Relaxed structures: P63/mmc Be(10-10) on Pna21 BiInO3(100)

11 cells of Be(10-10) on 2 of BiInO3(100), with [4-84-3] along [011]; the film is strained by +3.3% and +1.8% in the plane and −0.7% along its normal. The learned potential PET-MAD placed the film on the substrate, for up to three pairs of terminations. DFT then relaxed up to 6 Å on each side of the interface, with the rest of the substrate held and the rest of the film rigid, and the same atoms of each slab alone.

The interface (Be132Bi28In28O84), relaxed in r2SCAN+rVV10:
272
Lattice="5.6183 8.3225 0 -5.6183 8.3225 0 0 0 44.8" pbc="T T F"
O -1.785 5.842 6.58
O 3.833 5.842 6.58
O -1.681 10.18 6.651
O 3.938 10.18 6.651
Bi -2.579 8.324 7.112
Bi 3.04 8.324 7.112
O 0.732 3.949 7.278
O 0.732 12.272 7.278
In -0.056 5.933 7.702
In -0.056 14.255 7.702
In 0.024 2.031 7.773
Bi -2.765 4.308 7.77
Bi 2.853 4.308 7.77
In 0.024 10.354 7.773
O -0.64 8.033 7.965
O 4.978 8.033 7.965
O -3.746 6.187 8.544
O 1.873 6.187 8.544
O -3.823 9.472 8.666
O 1.795 9.472 8.666
O -1.101 5.354 9.466
O -1.101 13.676 9.466
O -0.849 1.953 9.727
O -0.849 10.275 9.727
O 2.126 3.852 10.266
Bi -0.037 8.252 10.276
O 2.126 12.175 10.266
Bi -0.037 16.575 10.276
In -2.838 10.172 10.541
In 2.781 10.172 10.541
In -2.839 5.98 10.582
In 2.779 5.98 10.582
O -2.177 8.021 10.86
O 3.441 8.021 10.86
Bi -0.004 4.11 10.991
Bi -0.004 12.433 10.991
O 0.9 6.107 11.585
O 0.9 14.429 11.585
O -4.524 9.527 11.819
O 1.094 9.527 11.819
O -1.715 5.366 12.348
O -1.715 13.688 12.348
O -1.912 10.264 12.596
O 3.706 10.264 12.596
Bi -2.802 8.309 13.226
Bi 2.816 8.309 13.226
O 0.643 3.872 13.299
O 0.643 12.195 13.299
In 0.002 1.856 13.577
In -0.002 6.017 13.576
In 0.002 10.178 13.577
In -0.002 14.339 13.576
O -0.643 8.034 13.854
O 4.975 8.034 13.854
Bi -2.816 12.47 13.927
Bi 2.802 12.47 13.927
O -3.707 6.102 14.557
O 1.912 6.102 14.557
O -3.903 9.527 14.805
O 1.715 9.527 14.805
O -1.094 5.366 15.333
O -1.094 13.688 15.333
O -0.897 1.941 15.582
O -0.897 10.264 15.582
Bi -0.007 8.309 16.212
Bi -0.007 16.632 16.212
O 2.166 3.872 16.284
O 2.166 12.195 16.284
In -2.807 6.017 16.561
In 2.811 6.017 16.561
In -2.811 10.178 16.563
In 2.807 10.178 16.563
O -2.166 8.034 16.84
O 3.452 8.034 16.84
Bi 0.007 4.148 16.913
Bi 0.007 12.47 16.913
O 0.897 6.102 17.543
O 0.897 14.425 17.543
O -4.524 9.527 17.791
O 1.094 9.527 17.791
O -1.715 5.366 18.319
O -1.715 13.688 18.319
O -1.912 10.264 18.567
O 3.706 10.264 18.567
Bi -2.802 8.309 19.198
Bi 2.816 8.309 19.198
O 0.643 3.872 19.27
O 0.643 12.195 19.27
In 0.002 1.856 19.549
In -0.002 6.017 19.547
In 0.002 10.178 19.549
In -0.002 14.339 19.547
O -0.643 8.034 19.826
O 4.975 8.034 19.826
Bi -2.816 12.47 19.899
Bi 2.802 12.47 19.899
O -3.707 6.102 20.529
O 1.912 6.102 20.529
O -3.903 9.527 20.777
O 1.715 9.527 20.777
O -1.094 5.366 21.305
O -1.094 13.688 21.305
O -0.953 10.25 21.546
O -0.861 1.982 21.56
O 2.006 3.876 22.166
Bi 0.008 16.621 22.192
Bi -0.024 8.417 22.263
O 2.338 12.214 22.269
In -2.868 6.004 22.53
In 2.831 5.993 22.529
In -2.882 10.238 22.518
In 2.827 10.192 22.487
Bi -0.046 4.166 22.819
O -2.315 8.041 22.82
O 3.48 8.053 22.814
Bi 0.003 12.503 22.95
O 0.939 6.037 23.547
O 0.915 14.434 23.626
O -4.644 9.597 23.747
O 1.177 9.569 23.735
O -1.597 13.564 24.097
O -1.838 5.599 24.381
O -2.031 10.23 24.469
O 3.76 10.285 24.576
Bi -2.761 8.254 24.979
Bi 2.756 8.336 25.062
O 0.732 12.106 25.148
O -0.685 8.171 25.345
In -0.027 6.204 25.442
Bi -2.583 3.869 25.639
In -0.154 14.084 25.647
In 0.096 1.653 25.67
In -0.24 10.297 25.809
O 4.885 7.839 25.968
O -0.217 4.211 26.096
Bi -2.766 12.341 26.294
O 1.704 9.616 26.675
O 1.385 6.949 26.828
O -3.44 5.943 27.298
O -3.284 9.194 27.498
Be 0.205 3.872 27.61
Be 4.849 7.727 27.605
Be 1.443 8.317 27.679
Be 2.056 10.538 27.981
Be -1.07 13.58 28.03
Be -0.258 1.632 28.085
Be 1.039 6.112 28.125
Be -1.36 11.319 28.12
Be -3.04 4.618 28.225
Be -2.389 6.677 28.225
Be -1.892 9.018 28.192
Be -3.549 10.556 28.37
Be 0.957 14.387 28.373
Be -4.119 8.417 28.604
Be -1.609 3.069 28.753
Be 2.549 4.483 28.76
Be 3.105 6.89 28.775
Be -0.533 7.55 28.832
Be 3.539 9.076 28.78
Be -0.021 9.841 28.796
Be 0.529 12.066 28.775
Be -0.964 5.278 28.88
Be 0.307 2.694 29.857
Be 5.365 8.686 29.879
Be -0.749 14.742 29.936
Be 0.804 4.917 30.018
Be 1.305 7.209 30.014
Be 1.798 9.465 29.981
Be -1.777 10.253 30.039
Be -1.221 12.502 30.032
Be -2.285 7.912 30.09
Be 2.304 11.736 30.084
Be -2.698 5.659 30.176
Be -4.282 7.185 30.509
Be 2.838 5.698 30.622
Be -3.812 9.454 30.631
Be 3.855 10.213 30.625
Be -3.289 11.731 30.645
Be 0.829 13.256 30.586
Be -1.241 4.124 30.702
Be -0.7 6.437 30.712
Be 3.354 7.964 30.67
Be -0.24 8.711 30.683
Be 0.282 10.972 30.675
Be -0.444 15.899 31.931
Be 0.042 1.523 31.953
Be 0.548 3.753 31.967
Be -3.03 4.543 32.019
Be 1.068 6.046 31.985
Be -2.521 6.826 32.017
Be 1.564 8.324 31.979
Be -2.016 9.088 32.016
Be 2.072 10.588 31.991
Be -1.503 11.345 31.987
Be -0.974 13.625 31.951
Be -1.494 3.028 32.604
Be 2.592 4.541 32.604
Be -0.983 5.298 32.604
Be 3.103 6.811 32.604
Be -0.472 7.567 32.604
Be -4.047 8.324 32.604
Be 3.614 9.081 32.604
Be 0.039 9.837 32.604
Be -3.537 10.594 32.604
Be 0.549 12.107 32.604
Be 1.06 14.377 32.604
Be -0.216 0.38 33.927
Be 0.295 2.649 33.927
Be 0.805 4.919 33.927
Be -2.77 5.676 33.927
Be 1.316 7.189 33.927
Be -2.259 7.945 33.927
Be 1.827 9.459 33.927
Be -1.748 10.215 33.927
Be 2.338 11.728 33.927
Be -1.238 12.485 33.927
Be -0.727 14.755 33.927
Be -1.237 4.163 34.503
Be 2.849 5.676 34.503
Be -0.726 6.432 34.503
Be -4.301 7.189 34.503
Be 3.36 7.946 34.503
Be -0.216 8.702 34.503
Be -3.791 9.459 34.503
Be 3.87 10.215 34.503
Be 0.295 10.972 34.503
Be -3.28 11.729 34.503
Be 0.806 13.242 34.503
Be 0.039 1.515 35.865
Be 0.55 3.785 35.865
Be -3.025 4.542 35.865
Be 1.061 6.055 35.865
Be -2.514 6.811 35.865
Be 1.572 8.325 35.865
Be -2.004 9.081 35.865
Be 2.082 10.594 35.865
Be -1.493 11.351 35.865
Be -0.982 13.621 35.865
Be -0.471 15.891 35.865
Be -1.493 3.027 36.416
Be 2.593 4.541 36.416
Be -0.983 5.297 36.416
Be 3.103 6.81 36.416
Be -0.472 7.567 36.416
Be -4.047 8.324 36.416
Be 3.614 9.08 36.416
Be 0.039 9.837 36.416
Be -3.536 10.593 36.416
Be 0.55 12.107 36.416
Be 1.06 14.376 36.416
Be -0.216 0.382 37.804
Be 0.295 2.652 37.804
Be 0.806 4.921 37.804
Be -2.769 5.678 37.804
Be 1.316 7.191 37.804
Be -2.259 7.948 37.804
Be 1.827 9.461 37.804
Be -1.748 10.217 37.804
Be 2.338 11.731 37.804
Be -1.237 12.487 37.804
Be -0.727 14.757 37.804
Be -1.236 4.164 38.303
Be 2.85 5.677 38.303
Be -0.725 6.434 38.303
Be -4.3 7.19 38.303
Be 3.361 7.947 38.303
Be -0.214 8.703 38.303
Be -3.79 9.46 38.303
Be 3.872 10.217 38.303
Be 0.296 10.973 38.303
Be -3.279 11.73 38.303
Be 0.807 13.243 38.303

The strained slab of P63/mmc Be(10-10) alone (Be132), relaxed in r2SCAN+rVV10:
132
Lattice="5.6183 8.3225 0 -5.6183 8.3225 0 0 0 24" pbc="T T F"
Be 0.021 1.504 6.974
Be 0.532 3.774 6.974
Be -3.043 4.53 6.974
Be 1.043 6.044 6.974
Be -2.533 6.8 6.974
Be 1.553 8.313 6.974
Be -2.022 9.07 6.974
Be 2.064 10.583 6.974
Be -1.511 11.34 6.974
Be -1 13.61 6.974
Be -0.49 15.879 6.974
Be -1.511 3.017 7.419
Be 2.575 4.53 7.419
Be -1 5.287 7.419
Be 3.086 6.8 7.419
Be -0.49 7.557 7.419
Be -4.065 8.313 7.419
Be 3.596 9.07 7.419
Be 0.021 9.827 7.419
Be -3.554 10.583 7.419
Be 0.532 12.096 7.419
Be 1.043 14.366 7.419
Be -0.234 0.369 8.848
Be 0.276 2.639 8.848
Be 0.787 4.908 8.848
Be -2.788 5.665 8.848
Be 1.298 7.178 8.848
Be -2.277 7.935 8.848
Be 1.808 9.448 8.848
Be -1.767 10.205 8.848
Be 2.319 11.718 8.848
Be -1.256 12.474 8.848
Be -0.745 14.744 8.848
Be -1.256 4.152 9.365
Be 2.83 5.665 9.365
Be -0.745 6.421 9.365
Be -4.321 7.178 9.365
Be 3.341 7.935 9.365
Be -0.235 8.691 9.365
Be -3.81 9.448 9.365
Be 3.851 10.204 9.365
Be 0.276 10.961 9.365
Be -3.299 11.718 9.365
Be 0.787 13.231 9.365
Be 0.02 1.504 10.754
Be 0.531 3.773 10.754
Be -3.044 4.53 10.754
Be 1.042 6.043 10.754
Be -2.534 6.8 10.754
Be 1.552 8.313 10.754
Be -2.023 9.069 10.754
Be 2.063 10.583 10.754
Be -1.512 11.339 10.754
Be -1.001 13.609 10.754
Be -0.491 15.879 10.754
Be -1.512 3.017 11.336
Be 2.574 4.53 11.336
Be -1.002 5.286 11.336
Be 3.084 6.8 11.336
Be -0.491 7.556 11.336
Be -4.066 8.313 11.336
Be 3.595 9.069 11.336
Be 0.02 9.826 11.336
Be -3.555 10.582 11.336
Be 0.531 12.096 11.336
Be 1.041 14.365 11.336
Be -0.235 0.368 12.659
Be 0.276 2.638 12.659
Be 0.787 4.908 12.659
Be -2.788 5.665 12.659
Be 1.298 7.178 12.659
Be -2.278 7.934 12.659
Be 1.808 9.447 12.659
Be -1.767 10.204 12.659
Be 2.319 11.717 12.659
Be -1.256 12.474 12.659
Be -0.746 14.744 12.659
Be -1.256 4.151 13.235
Be 2.83 5.665 13.235
Be -0.745 6.421 13.235
Be -4.32 7.178 13.235
Be 3.341 7.934 13.235
Be -0.234 8.691 13.235
Be -3.809 9.448 13.235
Be 3.852 10.204 13.235
Be 0.277 10.961 13.235
Be -3.299 11.717 13.235
Be 0.787 13.231 13.235
Be 0.021 1.504 14.597
Be 0.531 3.774 14.597
Be -3.044 4.531 14.597
Be 1.042 6.044 14.597
Be -2.533 6.8 14.597
Be 1.553 8.313 14.597
Be -2.022 9.07 14.597
Be 2.064 10.583 14.597
Be -1.512 11.34 14.597
Be -1.001 13.61 14.597
Be -0.49 15.879 14.597
Be -1.512 3.016 15.149
Be 2.574 4.529 15.149
Be -1.001 5.286 15.149
Be 3.085 6.799 15.149
Be -0.49 7.556 15.149
Be -4.066 8.312 15.149
Be 3.596 9.069 15.149
Be 0.02 9.826 15.149
Be -3.555 10.582 15.149
Be 0.531 12.095 15.149
Be 1.042 14.365 15.149
Be -0.234 0.371 16.536
Be 0.276 2.64 16.536
Be 0.787 4.91 16.536
Be -2.788 5.667 16.536
Be 1.298 7.18 16.536
Be -2.277 7.936 16.536
Be 1.809 9.45 16.536
Be -1.767 10.206 16.536
Be 2.319 11.719 16.536
Be -1.256 12.476 16.536
Be -0.745 14.746 16.536
Be -1.254 4.153 17.035
Be 2.832 5.666 17.035
Be -0.744 6.422 17.035
Be -4.319 7.179 17.035
Be 3.342 7.936 17.035
Be -0.233 8.692 17.035
Be -3.808 9.449 17.035
Be 3.853 10.205 17.035
Be 0.278 10.962 17.035
Be -3.297 11.719 17.035
Be 0.788 13.232 17.035
